Relaxed structures: Fd-3m C(111) on Fd-3m Ge(111)

7 cells of C(111) on 3 of Ge(111), with [12-3] along [1-21]; the film is strained by +4.1% and +4.1% in the plane and −0.5% along its normal. The learned potential PET-MAD placed the film on the substrate, for up to three pairs of terminations. DFT then relaxed up to 6 Å on each side of the interface, with the rest of the substrate held and the rest of the film rigid, and the same atoms of each slab alone.

The interface (C98Ge42H10), relaxed in r2SCAN+rVV10:
150
Lattice="0 6.9296 0 -6.0012 -3.4648 0 0 0 51.2" pbc="T T F"
H -5.991 1.156 6.679
H -1.99 1.156 6.679
H -3.99 4.621 6.679
Ge -5.992 1.157 8.22
Ge -1.992 1.157 8.22
Ge -3.992 4.622 8.22
Ge -5.993 -1.153 9
Ge -3.993 2.312 9
Ge -1.992 5.776 9
Ge -5.994 -1.154 11.444
Ge -3.993 2.311 11.444
Ge -1.993 5.775 11.444
Ge -3.994 0.001 12.267
Ge -5.994 3.465 12.267
Ge -1.993 3.465 12.267
Ge -4.001 0 14.716
Ge 0 0 14.716
Ge -2 3.465 14.716
Ge -4.001 -2.31 15.532
Ge -2 1.155 15.532
Ge 0 4.62 15.532
Ge -4.001 -2.31 17.982
Ge -2 1.155 17.982
Ge 0 4.62 17.982
Ge -2 -1.155 18.799
Ge -4.001 2.31 18.799
Ge 0 2.31 18.799
Ge -2 -1.155 21.249
Ge -4.001 2.31 21.249
Ge 0 2.31 21.249
Ge -4.001 0 22.066
Ge 0 0 22.066
Ge -2 3.465 22.066
Ge -3.931 -0.03 24.529
Ge -0.016 0.08 24.529
Ge -2.068 3.413 24.529
Ge -0.004 4.618 24.963
Ge -4.004 -2.311 25.489
Ge -2.004 1.153 25.535
Ge -0.005 4.614 27.296
Ge -4.001 4.612 28.104
Ge -2.006 1.149 28.291
Ge -4.211 2.145 28.495
Ge -0.037 2.562 28.499
Ge -1.763 5.67 28.497
C -2.008 1.15 30.502
C -4.565 1.685 30.453
C -0.264 3.098 30.457
C -1.191 5.601 30.457
C -5.429 -2.813 30.595
C -3.726 -0.833 30.605
C -2.863 3.628 30.605
C -0.861 0.169 30.937
C -3.433 0.653 30.942
C -1.722 2.63 30.944
C -0.007 4.616 30.898
C -5.138 -1.34 30.989
C -4.289 3.148 30.988
C -2.595 5.105 30.989
C -0.863 0.161 32.529
C -3.433 0.662 32.534
C -1.714 2.638 32.536
C -0.002 4.621 32.497
C -5.144 -1.323 32.557
C -4.288 3.139 32.557
C -2.578 5.112 32.558
C -2.292 -0.329 33.041
C -4.864 0.168 33.035
C -0.574 1.644 33.041
C -3.143 2.146 33.041
C -5.72 2.637 33.034
C -1.426 4.124 33.033
C -4.004 -2.309 33.056
C -2.288 -0.333 34.582
C -4.86 0.162 34.582
C -0.573 1.647 34.582
C -3.145 2.142 34.582
C -5.717 2.637 34.582
C -1.431 4.122 34.582
C -4.002 4.617 34.582
C -5.431 -2.808 35.093
C -3.717 -0.828 35.093
C -2.002 1.152 35.093
C -4.574 1.647 35.093
C -0.287 3.132 35.093
C -2.859 3.627 35.093
C -1.145 5.607 35.093
C -5.431 -2.808 36.625
C -3.717 -0.828 36.625
C -2.002 1.152 36.625
C -4.574 1.647 36.625
C -0.287 3.132 36.625
C -2.859 3.627 36.625
C -1.145 5.607 36.625
C -5.146 -1.323 37.136
C -0.859 0.162 37.136
C -3.431 0.657 37.136
C -1.716 2.637 37.136
C -4.288 3.132 37.136
C -0.002 4.617 37.136
C -2.574 5.112 37.136
C -5.146 -1.323 38.669
C -0.859 0.162 38.669
C -3.431 0.657 38.669
C -1.716 2.637 38.669
C -4.288 3.132 38.669
C -0.002 4.617 38.669
C -2.574 5.112 38.669
C -2.288 -0.333 39.18
C -4.86 0.162 39.18
C -0.573 1.647 39.18
C -3.145 2.142 39.18
C -5.717 2.637 39.18
C -1.431 4.122 39.18
C -4.002 4.617 39.18
C -2.288 -0.332 40.711
C -4.86 0.163 40.711
C -0.573 1.648 40.711
C -3.145 2.143 40.711
C -5.717 2.638 40.711
C -1.43 4.123 40.711
C -4.002 4.618 40.711
C -5.431 -2.807 41.222
C -3.717 -0.827 41.222
C -2.002 1.153 41.222
C -4.574 1.648 41.222
C -0.288 3.133 41.222
C -2.859 3.628 41.222
C -1.145 5.608 41.222
C -5.432 -2.806 42.759
C -3.717 -0.827 42.759
C -2.003 1.153 42.759
C -4.575 1.648 42.759
C -0.288 3.133 42.759
C -2.86 3.628 42.759
C -1.145 5.608 42.759
C -5.146 -1.322 43.239
C -0.86 0.163 43.239
C -3.432 0.658 43.239
C -1.717 2.638 43.239
C -4.289 3.133 43.239
C -0.003 4.618 43.239
C -2.574 5.113 43.239
H -5.143 -1.324 44.337
H -0.857 0.161 44.337
H -3.429 0.656 44.337
H -1.714 2.636 44.337
H -4.286 3.131 44.337
H 0.001 4.616 44.337
H -2.571 5.111 44.337
